Relaxed structures from a DFT study of these cases:
- the reaction O-H* + Ru(EtCp)2 → O-Ru(EtCp)* + EtCpH (Ru(EtCp)2 = bis(ethylcyclopentadienyl)ruthenium) on amorphous Al2O3 with 7.2 OH per nm²
- bis(ethylcyclopentadienyl)ruthenium adsorbed on amorphous Al2O3 with 7.2 OH per nm²

They can include metastable forms and reference structures, such as a clean host or a free molecule. Learned potentials proposed many of the starting structures, and made any amorphous part.

A slab (Al36C14H32O61Ru), relaxed in r2SCAN+rVV10 with the first 52 atoms held:
144
Lattice="10.3634 0 0 -0.0736 10.699 0 0 0 35" pbc="T T F"
H 0.559 4.656 6
H 9.607 0.713 6.198
H 5.632 10.403 6.731
O 0.467 5.129 6.828
O 9.748 10.666 6.761
H 9.216 6.821 7.071
O 5.081 10.394 7.52
H 5.85 3.325 7.611
H 1.074 0.032 7.696
O 8.667 6.339 7.703
O 9.895 2.857 7.856
O 7.309 9.059 7.923
O 7.394 1.112 8.008
O 5.21 2.731 8.013
O 2.407 3.369 8.13
Al 9.449 4.684 8.081
Al 1.776 5.05 8.104
O 2.843 6.349 8.106
Al 8.641 10.293 8.097
O 1.708 0.529 8.281
Al 1.059 2.227 8.485
Al 5.694 1.061 8.626
O 7.882 4.029 8.639
O 9.609 8.793 8.656
Al 8.473 2.212 8.85
Al 5.698 9.097 8.78
Al 8.071 7.672 8.858
O 3.776 9.044 9.201
Al 3.864 3.176 9.336
O 0.419 4.942 9.326
O 9.387 0.712 9.424
Al 3.141 7.388 9.432
O 4.031 1.361 9.509
O 6.329 7.542 9.528
Al 2.936 10.63 9.5
O 5.972 10.427 9.972
Al 6.879 4.149 10.114
O 0.801 2.328 10.245
O 5.134 4.168 10.174
Al 10.305 8.272 10.16
O 1.593 7.613 10.329
O 9.011 7.104 10.36
O 7.605 2.534 10.503
O 2.728 4.054 10.619
Al 0.226 0.58 10.739
O 4.096 6.629 10.674
Al 0.954 4.024 10.782
O 1.936 10.629 10.955
O 7.274 5.504 11.122
Al 5.875 6.843 11.183
O 9.971 9.604 11.252
Al 4.009 4.947 11.604
Al 5.88 10.116 11.64
Al 8.893 5.925 11.71
O 10.069 4.548 11.962
Al 8.006 1.812 12.091
Al 1.99 7.279 12.078
O 9.728 1.319 12.199
O 6.364 8.449 12.201
O 4.377 10.536 12.491
O 6.871 0.549 12.583
O 2.478 5.656 12.563
O 5.236 5.974 12.619
O 0.281 7.436 12.672
Al 2.54 10.399 12.694
O 4.492 3.603 12.796
Al 10.09 9.14 12.902
O 2.745 8.529 13.069
O 7.616 3.122 13.173
O 2.289 1.443 13.289
O 8.623 5.919 13.52
O 0.878 10.239 13.536
Al 0.351 1.221 13.723
Al 3.502 2.547 13.779
Al 6.016 3.343 13.787
Al 9.692 4.335 13.842
Al 7.067 8.514 13.883
O 8.814 8.605 13.95
Al 5.345 0.23 14.028
Al 2.257 5.396 14.292
Al 5.147 6.151 14.321
O 0.224 2.879 14.399
Al 9.957 7.045 14.448
O 5.062 1.912 14.464
O 0.556 5.515 14.547
H 1.595 3.33 14.788
O 2.568 3.71 14.775
O 6.498 7.148 14.816
O 6.59 9.987 14.803
O 9.352 0.849 14.906
O 6.035 4.718 14.923
O 3.503 6.545 14.885
Al 2.853 8.343 14.935
O 3.83 10.03 14.889
Al 7.655 5.629 15.122
O 1.002 8.04 15.181
O 8.644 4.15 15.369
Al 7.986 10.685 15.711
Al 9.215 2.498 15.804
O 8.877 6.767 15.937
H 3.81 10.156 15.854
H 0.879 8.271 16.11
H 8.576 7.608 16.342
O 7.596 1.613 16.362
H 4.905 3.351 16.557
O 3.053 8.576 16.694
O 8.386 9.426 16.845
H 1.601 4.773 17.038
H 5.029 0.693 17.113
H 7.059 1.86 17.131
O 10.064 2.391 17.308
H 3.189 7.811 17.251
H 0.566 2.775 17.443
C 4.441 2.847 17.39
H 8.971 9.665 17.567
C 4.503 1.447 17.682
H 6.31 5.347 17.711
H 3.929 5.493 17.775
C 1.807 5.157 18.04
H 1.55 6.219 18.045
H 8.019 5.626 18.09
H 6.876 6.968 18.181
C 3.659 3.486 18.401
C 3.267 4.931 18.442
C 6.997 5.898 18.364
H 8.218 3.287 18.562
H 1.126 4.651 18.728
C 3.76 1.212 18.877
H 3.608 0.254 19.348
C 3.243 2.467 19.32
Ru 5.42 2.566 19.319
C 7.55 3.106 19.393
H 3.426 5.327 19.45
H 7.826 0.911 19.718
C 6.716 5.549 19.821
C 7.365 1.838 20.025
C 6.783 4.082 20.107
H 5.731 5.924 20.117
H 2.631 2.624 20.197
H 7.442 6.069 20.459
C 6.491 2.019 21.137
C 6.134 3.401 21.188
H 6.159 1.25 21.818
H 5.483 3.862 21.917

A slab (Al36C14H32O61Ru), relaxed in r2SCAN+rVV10 with the first 52 atoms held:
144
Lattice="10.3634 0 0 -0.0736 10.699 0 0 0 35" pbc="T T F"
H 0.559 4.656 6
H 9.607 0.713 6.198
H 5.632 10.403 6.731
O 0.467 5.129 6.828
O 9.748 10.666 6.761
H 9.216 6.821 7.071
O 5.081 10.394 7.52
H 5.85 3.325 7.611
H 1.074 0.032 7.696
O 8.667 6.339 7.703
O 9.895 2.857 7.856
O 7.309 9.059 7.923
O 7.394 1.112 8.008
O 5.21 2.731 8.013
O 2.407 3.369 8.13
Al 9.449 4.684 8.081
Al 1.776 5.05 8.104
O 2.843 6.349 8.106
Al 8.641 10.293 8.097
O 1.708 0.529 8.281
Al 1.059 2.227 8.485
Al 5.694 1.061 8.626
O 7.882 4.029 8.639
O 9.609 8.793 8.656
Al 8.473 2.212 8.85
Al 5.698 9.097 8.78
Al 8.071 7.672 8.858
O 3.776 9.044 9.201
Al 3.864 3.176 9.336
O 0.419 4.942 9.326
O 9.387 0.712 9.424
Al 3.141 7.388 9.432
O 4.031 1.361 9.509
O 6.329 7.542 9.528
Al 2.936 10.63 9.5
O 5.972 10.427 9.972
Al 6.879 4.149 10.114
O 0.801 2.328 10.245
O 5.134 4.168 10.174
Al 10.305 8.272 10.16
O 1.593 7.613 10.329
O 9.011 7.104 10.36
O 7.605 2.534 10.503
O 2.728 4.054 10.619
Al 0.226 0.58 10.739
O 4.096 6.629 10.674
Al 0.954 4.024 10.782
O 1.936 10.629 10.955
O 7.274 5.504 11.122
Al 5.875 6.843 11.183
O 9.971 9.604 11.252
Al 4.009 4.947 11.604
Al 5.889 10.119 11.641
Al 8.896 5.934 11.705
O 10.053 4.539 11.956
Al 8.017 1.815 12.085
Al 1.979 7.265 12.082
O 9.745 1.332 12.209
O 6.37 8.444 12.193
O 4.386 10.525 12.492
O 6.889 0.554 12.573
O 2.476 5.652 12.569
O 5.23 5.973 12.625
O 4.52 3.563 12.742
O 0.249 7.404 12.65
Al 2.548 10.392 12.693
Al 10.089 9.111 12.898
O 2.713 8.533 13.069
O 7.645 3.133 13.171
O 2.3 1.422 13.319
O 8.6 5.909 13.519
O 0.865 10.222 13.542
Al 0.382 1.201 13.715
Al 3.494 2.585 13.798
Al 6.015 3.335 13.754
Al 9.653 4.335 13.812
Al 7.053 8.493 13.876
Al 5.337 0.228 14.038
O 8.804 8.602 13.958
Al 2.26 5.357 14.31
Al 5.113 6.143 14.33
O 0.304 2.904 14.365
O 5.075 1.913 14.465
O 0.537 5.498 14.532
Al 9.936 7.018 14.457
H 1.252 3.247 14.651
O 2.634 3.738 14.768
O 6.479 7.134 14.816
O 6.607 9.981 14.781
O 9.369 0.924 14.914
O 6.029 4.703 14.908
O 3.474 6.583 14.887
Al 2.813 8.352 14.947
O 3.867 10.005 14.893
Al 7.628 5.612 15.107
O 0.944 8.033 15.168
O 8.643 4.115 15.355
Al 8.026 10.647 15.653
Al 9.15 2.493 15.898
O 8.843 6.718 15.948
H 3.821 10.139 15.858
H 0.717 8.5 15.982
O 7.582 1.54 16.378
H 8.568 7.562 16.36
H 2.623 1.723 16.631
H 4.91 3.154 16.66
O 2.947 8.714 16.682
O 8.521 9.403 16.764
H 6.869 1.76 16.983
H 1.042 5.104 17.035
O 10.054 2.396 17.348
H 3.471 6.239 17.447
H 2.656 8.098 17.354
C 3.236 1.928 17.497
C 4.458 2.671 17.513
H 0.544 2.802 17.521
H 6.908 4.157 17.451
H 8.889 9.668 17.609
C 1.571 5.175 17.976
C 2.838 5.796 18.202
H 5.955 5.282 18.422
C 6.71 4.494 18.471
C 2.954 1.511 18.832
Ru 2.999 3.701 18.755
C 4.941 2.719 18.865
H 7.639 4.912 18.86
H 2.101 0.925 19.139
C 1.095 4.685 19.232
C 6.223 3.336 19.337
H 7.005 2.565 19.371
H 0.164 4.158 19.377
C 3.131 5.697 19.598
C 4.001 1.995 19.672
H 4.011 6.084 20.091
C 2.057 5.003 20.243
H 6.091 3.671 20.37
H 4.088 1.837 20.737
H 1.646 2.6 21.575
H 0.145 3.511 21.694
C 1.939 4.738 21.71
C 1.175 3.463 22.048
H 2.945 4.695 22.138
H 1.443 5.594 22.184
H 1.148 3.299 23.126

A slab (Al36C14H32O61Ru), relaxed in r2SCAN+rVV10 with the first 52 atoms held:
144
Lattice="10.3634 0 0 -0.0736 10.699 0 0 0 35" pbc="T T F"
H 0.559 4.656 6
H 9.607 0.713 6.198
H 5.632 10.403 6.731
O 0.467 5.129 6.828
O 9.748 10.666 6.761
H 9.216 6.821 7.071
O 5.081 10.394 7.52
H 5.85 3.325 7.611
H 1.074 0.032 7.696
O 8.667 6.339 7.703
O 9.895 2.857 7.856
O 7.309 9.059 7.923
O 7.394 1.112 8.008
O 5.21 2.731 8.013
O 2.407 3.369 8.13
Al 9.449 4.684 8.081
Al 1.776 5.05 8.104
O 2.843 6.349 8.106
Al 8.641 10.293 8.097
O 1.708 0.529 8.281
Al 1.059 2.227 8.485
Al 5.694 1.061 8.626
O 7.882 4.029 8.639
O 9.609 8.793 8.656
Al 8.473 2.212 8.85
Al 5.698 9.097 8.78
Al 8.071 7.672 8.858
O 3.776 9.044 9.201
Al 3.864 3.176 9.336
O 0.419 4.942 9.326
O 9.387 0.712 9.424
Al 3.141 7.388 9.432
O 4.031 1.361 9.509
O 6.329 7.542 9.528
Al 2.936 10.63 9.5
O 5.972 10.427 9.972
Al 6.879 4.149 10.114
O 0.801 2.328 10.245
O 5.134 4.168 10.174
Al 10.305 8.272 10.16
O 1.593 7.613 10.329
O 9.011 7.104 10.36
O 7.605 2.534 10.503
O 2.728 4.054 10.619
Al 0.226 0.58 10.739
O 4.096 6.629 10.674
Al 0.954 4.024 10.782
O 1.936 10.629 10.955
O 7.274 5.504 11.122
Al 5.875 6.843 11.183
O 9.971 9.604 11.252
Al 4.009 4.947 11.604
Al 5.891 10.122 11.643
Al 8.89 5.934 11.7
O 10.054 4.55 11.951
Al 8.017 1.816 12.087
Al 1.987 7.265 12.083
O 9.745 1.325 12.213
O 6.373 8.447 12.192
O 4.39 10.527 12.503
O 6.897 0.549 12.574
O 2.475 5.647 12.57
O 5.235 5.972 12.619
O 0.268 7.427 12.67
Al 2.552 10.394 12.691
O 4.516 3.571 12.765
Al 10.088 9.128 12.898
O 2.737 8.528 13.063
O 7.636 3.123 13.18
O 2.306 1.428 13.318
O 8.613 5.93 13.511
O 0.879 10.222 13.533
Al 0.397 1.201 13.714
Al 3.491 2.59 13.819
Al 6.014 3.331 13.782
Al 9.672 4.362 13.807
Al 7.06 8.506 13.874
O 8.81 8.623 13.965
Al 5.328 0.23 14.051
O 0.302 2.916 14.326
Al 2.269 5.349 14.314
Al 5.132 6.135 14.323
O 5.067 1.911 14.486
O 0.549 5.51 14.536
Al 9.961 7.04 14.46
H 1.235 3.244 14.655
O 2.634 3.735 14.804
O 6.487 7.145 14.809
O 6.602 9.989 14.787
O 9.41 0.915 14.937
O 6.049 4.713 14.916
O 3.497 6.561 14.878
Al 2.843 8.326 14.927
O 3.839 10.01 14.907
Al 7.643 5.629 15.096
O 0.987 8.043 15.182
O 8.657 4.14 15.34
Al 8.032 10.657 15.656
Al 9.149 2.511 15.865
O 8.856 6.743 15.943
H 3.807 10.109 15.875
H 0.88 8.26 16.117
H 8.568 7.591 16.342
O 7.612 1.567 16.353
O 3.003 8.559 16.697
O 8.446 9.406 16.791
H 3.977 2.264 16.907
H 6.914 1.756 16.993
H 3.301 7.823 17.23
O 10.152 2.512 17.265
H 5.236 10.615 17.393
H 0.282 3.303 17.482
H 8.864 9.648 17.619
C 4.565 2.02 17.778
C 5.27 0.792 18.029
H 2.129 9.541 18.647
H 0.997 1.253 18.689
H 8.644 0.724 18.861
C 4.798 2.882 18.894
H 4.407 3.882 19.009
H 4.593 8.483 19.226
C 5.944 0.898 19.295
H 6.736 9.663 19.315
C 1.613 0.833 19.474
H 3.158 7.497 19.528
C 2.16 10.246 19.466
Ru 3.782 1.072 19.568
C 5.638 2.194 19.823
C 8.34 0.395 19.859
C 6.82 10.597 19.879
C 4.043 7.936 19.994
H 8.958 10.32 20.198
H 4.668 7.119 20.357
H 8.468 1.258 20.515
C 1.962 1.476 20.7
C 2.895 10.082 20.688
H 5.999 2.588 20.762
H 6.531 10.366 20.909
H 1.65 2.462 21.009
C 3.645 8.867 21.134
C 2.797 0.587 21.445
H 4.536 9.184 21.685
H 3.028 8.314 21.852
H 3.221 0.78 22.42

A slab (Al36C14H32O61Ru), relaxed in r2SCAN+rVV10 with the first 52 atoms held:
144
Lattice="10.3634 0 0 -0.0736 10.699 0 0 0 35" pbc="T T F"
H 0.559 4.656 6
H 9.607 0.713 6.198
H 5.632 10.403 6.731
O 0.467 5.129 6.828
O 9.748 10.666 6.761
H 9.216 6.821 7.071
O 5.081 10.394 7.52
H 5.85 3.325 7.611
H 1.074 0.032 7.696
O 8.667 6.339 7.703
O 9.895 2.857 7.856
O 7.309 9.059 7.923
O 7.394 1.112 8.008
O 5.21 2.731 8.013
O 2.407 3.369 8.13
Al 9.449 4.684 8.081
Al 1.776 5.05 8.104
O 2.843 6.349 8.106
Al 8.641 10.293 8.097
O 1.708 0.529 8.281
Al 1.059 2.227 8.485
Al 5.694 1.061 8.626
O 7.882 4.029 8.639
O 9.609 8.793 8.656
Al 8.473 2.212 8.85
Al 5.698 9.097 8.78
Al 8.071 7.672 8.858
O 3.776 9.044 9.201
Al 3.864 3.176 9.336
O 0.419 4.942 9.326
O 9.387 0.712 9.424
Al 3.141 7.388 9.432
O 4.031 1.361 9.509
O 6.329 7.542 9.528
Al 2.936 10.63 9.5
O 5.972 10.427 9.972
Al 6.879 4.149 10.114
O 0.801 2.328 10.245
O 5.134 4.168 10.174
Al 10.305 8.272 10.16
O 1.593 7.613 10.329
O 9.011 7.104 10.36
O 7.605 2.534 10.503
O 2.728 4.054 10.619
Al 0.226 0.58 10.739
O 4.096 6.629 10.674
Al 0.954 4.024 10.782
O 1.936 10.629 10.955
O 7.274 5.504 11.122
Al 5.875 6.843 11.183
O 9.971 9.604 11.252
Al 4.009 4.947 11.604
Al 5.889 10.12 11.642
Al 8.892 5.934 11.7
O 10.052 4.545 11.951
Al 8.015 1.815 12.087
Al 1.987 7.268 12.083
O 9.744 1.328 12.211
O 6.37 8.447 12.193
O 4.388 10.527 12.502
O 6.895 0.547 12.575
O 2.473 5.648 12.564
O 5.234 5.972 12.62
O 0.264 7.418 12.66
Al 2.551 10.394 12.691
O 4.51 3.573 12.772
Al 10.092 9.12 12.897
O 2.731 8.531 13.068
O 7.637 3.126 13.177
O 2.31 1.422 13.336
O 8.607 5.924 13.511
O 0.874 10.223 13.534
Al 0.39 1.202 13.715
Al 3.497 2.585 13.836
Al 6.014 3.333 13.778
Al 9.662 4.354 13.806
Al 7.061 8.504 13.874
Al 5.341 0.226 14.045
O 8.811 8.609 13.956
O 0.299 2.913 14.336
Al 2.26 5.352 14.304
Al 5.125 6.139 14.324
O 5.081 1.907 14.479
O 0.541 5.507 14.532
Al 9.951 7.034 14.456
H 1.241 3.251 14.645
O 2.619 3.737 14.8
O 6.484 7.144 14.808
O 6.615 9.988 14.791
O 9.399 0.92 14.934
O 6.042 4.713 14.917
O 3.487 6.558 14.877
Al 2.844 8.329 14.941
O 3.875 9.974 14.912
Al 7.637 5.627 15.096
O 0.973 8.042 15.171
O 8.648 4.135 15.342
Al 8.031 10.663 15.664
Al 9.147 2.512 15.874
O 8.85 6.738 15.942
H 3.894 10.134 15.871
H 0.81 8.379 16.061
H 8.566 7.586 16.344
O 7.61 1.565 16.377
H 2.638 1.488 16.72
O 2.996 8.556 16.708
O 8.492 9.419 16.788
H 6.87 1.81 16.949
H 3.926 3.81 17.145
C 3.551 1.611 17.289
O 10.127 2.498 17.292
H 2.916 7.778 17.259
H 0.501 3.104 17.373
C 4.22 2.848 17.536
H 9.053 9.662 17.528
C 4.279 0.57 17.955
H 3.942 10.219 17.964
H 1.408 10.242 18.311
C 5.36 2.575 18.357
C 5.403 1.159 18.627
H 6.057 3.309 18.736
H 6.966 10.507 18.658
H -0.002 0.299 18.893
H 0.163 9.24 19.077
C 0.659 10.216 19.105
C 6.464 0.406 19.375
Ru 3.543 1.985 19.418
H 7.995 1.944 19.503
H 0.665 2.438 19.516
H 5.905 10.384 20.038
C 7.414 1.297 20.165
C 1.521 2.317 20.165
H 2.267 4.413 20.43
C 1.309 10.421 20.472
C 2.373 3.36 20.644
H 2.068 9.651 20.639
H 8.124 0.695 20.735
C 2.011 1.067 20.665
H 6.865 1.929 20.866
H 0.554 10.28 21.256
C 3.394 2.764 21.446
C 3.169 1.353 21.461
H 4.194 3.287 21.949
H 3.769 0.619 21.979

A slab (Al36C14H32O61Ru), relaxed in r2SCAN+rVV10 with the first 52 atoms held:
144
Lattice="10.3634 0 0 -0.0736 10.699 0 0 0 35" pbc="T T F"
H 0.559 4.656 6
H 9.607 0.713 6.198
H 5.632 10.403 6.731
O 0.467 5.129 6.828
O 9.748 10.666 6.761
H 9.216 6.821 7.071
O 5.081 10.394 7.52
H 5.85 3.325 7.611
H 1.074 0.032 7.696
O 8.667 6.339 7.703
O 9.895 2.857 7.856
O 7.309 9.059 7.923
O 7.394 1.112 8.008
O 5.21 2.731 8.013
O 2.407 3.369 8.13
Al 9.449 4.684 8.081
Al 1.776 5.05 8.104
O 2.843 6.349 8.106
Al 8.641 10.293 8.097
O 1.708 0.529 8.281
Al 1.059 2.227 8.485
Al 5.694 1.061 8.626
O 7.882 4.029 8.639
O 9.609 8.793 8.656
Al 8.473 2.212 8.85
Al 5.698 9.097 8.78
Al 8.071 7.672 8.858
O 3.776 9.044 9.201
Al 3.864 3.176 9.336
O 0.419 4.942 9.326
O 9.387 0.712 9.424
Al 3.141 7.388 9.432
O 4.031 1.361 9.509
O 6.329 7.542 9.528
Al 2.936 10.63 9.5
O 5.972 10.427 9.972
Al 6.879 4.149 10.114
O 0.801 2.328 10.245
O 5.134 4.168 10.174
Al 10.305 8.272 10.16
O 1.593 7.613 10.329
O 9.011 7.104 10.36
O 7.605 2.534 10.503
O 2.728 4.054 10.619
Al 0.226 0.58 10.739
O 4.096 6.629 10.674
Al 0.954 4.024 10.782
O 1.936 10.629 10.955
O 7.274 5.504 11.122
Al 5.875 6.843 11.183
O 9.971 9.604 11.252
Al 4.009 4.947 11.604
Al 5.892 10.116 11.639
Al 8.893 5.931 11.705
O 10.055 4.54 11.957
Al 8.017 1.816 12.086
Al 1.983 7.267 12.084
O 9.744 1.328 12.21
O 6.372 8.442 12.19
O 4.387 10.523 12.482
O 6.887 0.555 12.574
O 2.477 5.654 12.574
O 5.234 5.972 12.622
O 4.523 3.565 12.74
O 0.261 7.418 12.668
Al 2.55 10.394 12.698
Al 10.082 9.121 12.898
O 2.721 8.532 13.066
O 7.648 3.131 13.175
O 2.295 1.427 13.315
O 8.604 5.913 13.519
O 0.866 10.218 13.547
Al 0.375 1.196 13.721
Al 3.489 2.591 13.791
Al 6.016 3.333 13.756
Al 9.657 4.338 13.817
Al 7.053 8.491 13.873
Al 5.332 0.237 14.024
O 8.802 8.604 13.956
Al 2.261 5.365 14.319
Al 5.121 6.136 14.326
O 0.298 2.897 14.373
O 5.067 1.915 14.46
O 0.536 5.493 14.537
Al 9.95 7.027 14.46
H 1.245 3.245 14.655
O 2.632 3.743 14.764
O 6.481 7.135 14.819
O 6.58 9.972 14.775
O 9.351 0.915 14.91
O 6.037 4.702 14.907
O 3.492 6.584 14.886
Al 2.815 8.348 14.936
O 3.819 10.038 14.869
Al 7.636 5.618 15.108
O 0.974 8.015 15.192
O 8.647 4.123 15.361
Al 7.993 10.654 15.651
H 3.672 10.269 15.801
Al 9.125 2.487 15.89
O 8.849 6.734 15.947
H 0.915 8.127 16.152
O 7.531 1.564 16.326
H 8.559 7.581 16.348
H 2.534 1.751 16.554
H 4.779 3.252 16.63
O 2.831 8.626 16.701
O 8.411 9.418 16.795
H 6.833 1.785 16.948
H 0.724 4.964 17.218
H 3.6 8.491 17.254
C 3.156 1.925 17.42
O 9.995 2.34 17.355
H 6.795 4.218 17.436
C 4.35 2.714 17.461
H 3.062 6.26 17.517
H 9.002 9.656 17.512
H 0.486 2.726 17.563
C 1.305 5.028 18.128
C 2.541 5.72 18.292
H 5.796 5.298 18.411
C 6.575 4.534 18.459
C 2.907 1.428 18.736
C 4.847 2.709 18.808
Ru 2.862 3.615 18.769
H 7.484 4.974 18.869
H 2.081 0.795 19.022
H 6.913 2.594 19.32
C 6.112 3.347 19.299
C 0.943 4.467 19.393
C 3.946 1.911 19.587
H 0.06 3.876 19.579
C 2.936 5.593 19.659
H 3.823 6.014 20.109
H 5.969 3.658 20.337
C 1.951 4.813 20.35
H 4.052 1.704 20.642
H 1.681 2.363 21.624
C 1.952 4.5 21.813
H 0.181 3.244 21.906
C 1.24 3.2 22.168
H 2.988 4.466 22.162
H 1.478 5.331 22.35
H 1.308 2.998 23.237

A slab (Al36C14H32O61Ru), relaxed in r2SCAN+rVV10 with the first 52 atoms held:
144
Lattice="10.3634 0 0 -0.0736 10.699 0 0 0 35" pbc="T T F"
H 0.559 4.656 6
H 9.607 0.713 6.198
H 5.632 10.403 6.731
O 0.467 5.129 6.828
O 9.748 10.666 6.761
H 9.216 6.821 7.071
O 5.081 10.394 7.52
H 5.85 3.325 7.611
H 1.074 0.032 7.696
O 8.667 6.339 7.703
O 9.895 2.857 7.856
O 7.309 9.059 7.923
O 7.394 1.112 8.008
O 5.21 2.731 8.013
O 2.407 3.369 8.13
Al 9.449 4.684 8.081
Al 1.776 5.05 8.104
O 2.843 6.349 8.106
Al 8.641 10.293 8.097
O 1.708 0.529 8.281
Al 1.059 2.227 8.485
Al 5.694 1.061 8.626
O 7.882 4.029 8.639
O 9.609 8.793 8.656
Al 8.473 2.212 8.85
Al 5.698 9.097 8.78
Al 8.071 7.672 8.858
O 3.776 9.044 9.201
Al 3.864 3.176 9.336
O 0.419 4.942 9.326
O 9.387 0.712 9.424
Al 3.141 7.388 9.432
O 4.031 1.361 9.509
O 6.329 7.542 9.528
Al 2.936 10.63 9.5
O 5.972 10.427 9.972
Al 6.879 4.149 10.114
O 0.801 2.328 10.245
O 5.134 4.168 10.174
Al 10.305 8.272 10.16
O 1.593 7.613 10.329
O 9.011 7.104 10.36
O 7.605 2.534 10.503
O 2.728 4.054 10.619
Al 0.226 0.58 10.739
O 4.096 6.629 10.674
Al 0.954 4.024 10.782
O 1.936 10.629 10.955
O 7.274 5.504 11.122
Al 5.875 6.843 11.183
O 9.971 9.604 11.252
Al 4.009 4.947 11.604
Al 5.889 10.123 11.646
Al 8.892 5.933 11.699
O 10.055 4.55 11.951
Al 8.018 1.814 12.084
Al 1.988 7.271 12.088
O 9.746 1.331 12.205
O 6.372 8.445 12.19
O 4.391 10.522 12.52
O 6.902 0.545 12.575
O 2.474 5.65 12.565
O 5.234 5.97 12.622
O 0.264 7.423 12.665
Al 2.549 10.394 12.689
O 4.516 3.564 12.753
Al 10.094 9.124 12.899
O 2.728 8.537 13.08
O 7.634 3.126 13.168
O 2.316 1.421 13.324
O 8.613 5.928 13.51
O 0.872 10.232 13.536
Al 0.398 1.217 13.705
Al 3.499 2.587 13.818
Al 6.014 3.335 13.76
Al 9.677 4.359 13.809
Al 7.06 8.498 13.869
O 8.812 8.63 13.969
Al 5.338 0.222 14.066
O 0.32 2.926 14.312
Al 2.269 5.35 14.308
Al 5.121 6.138 14.327
O 5.078 1.911 14.479
O 0.551 5.515 14.538
Al 9.958 7.037 14.466
H 1.256 3.253 14.636
O 2.641 3.739 14.79
O 6.485 7.14 14.807
O 6.621 9.98 14.789
O 9.398 0.946 14.913
O 6.04 4.707 14.91
O 3.483 6.565 14.873
Al 2.84 8.333 14.958
O 3.888 9.983 14.954
Al 7.637 5.623 15.088
O 0.964 8.061 15.188
O 8.643 4.125 15.332
Al 8.075 10.629 15.628
Al 9.112 2.503 15.886
O 8.85 6.724 15.939
H 3.922 10.081 15.923
H 0.726 8.511 16.009
H 8.586 7.578 16.342
O 7.605 1.502 16.389
H 5.033 2.922 16.656
O 3.04 8.547 16.716
O 8.64 9.383 16.709
H 2.886 1.302 16.876
H 6.92 1.642 17.063
O 10.098 2.523 17.293
H 2.839 7.785 17.261
H 0.362 3.235 17.421
H 6.154 9.755 17.422
C 4.481 2.725 17.561
H 8.703 9.575 17.647
C 3.336 1.877 17.673
H 0.855 0.281 17.835
C 5.987 10.093 18.434
H 1.956 10.002 18.724
C 1.208 0.013 18.832
C 4.716 3.319 18.837
H 7.805 0.751 18.908
H 4.1 9.028 18.931
Ru 4.891 1.145 19.027
C 2.85 1.939 19.02
H 5.505 4.014 19.08
C 6.889 0.266 19.217
C 4.9 9.675 19.254
H 0.311 10.219 19.356
C 1.642 1.262 19.589
H 0.81 1.975 19.583
C 3.715 2.835 19.731
C 6.296 0.38 20.512
C 5.036 10.276 20.543
H 1.842 1.024 20.639
H 3.616 3.102 20.773
H 6.683 0.974 21.325
H 3.132 9.807 21.337
C 4.139 10.014 21.712
H 4.474 9.089 22.199
H 3.824 1.363 22.29
C 4.168 0.433 22.744
H 5.154 0.617 23.174
H 3.493 0.179 23.563
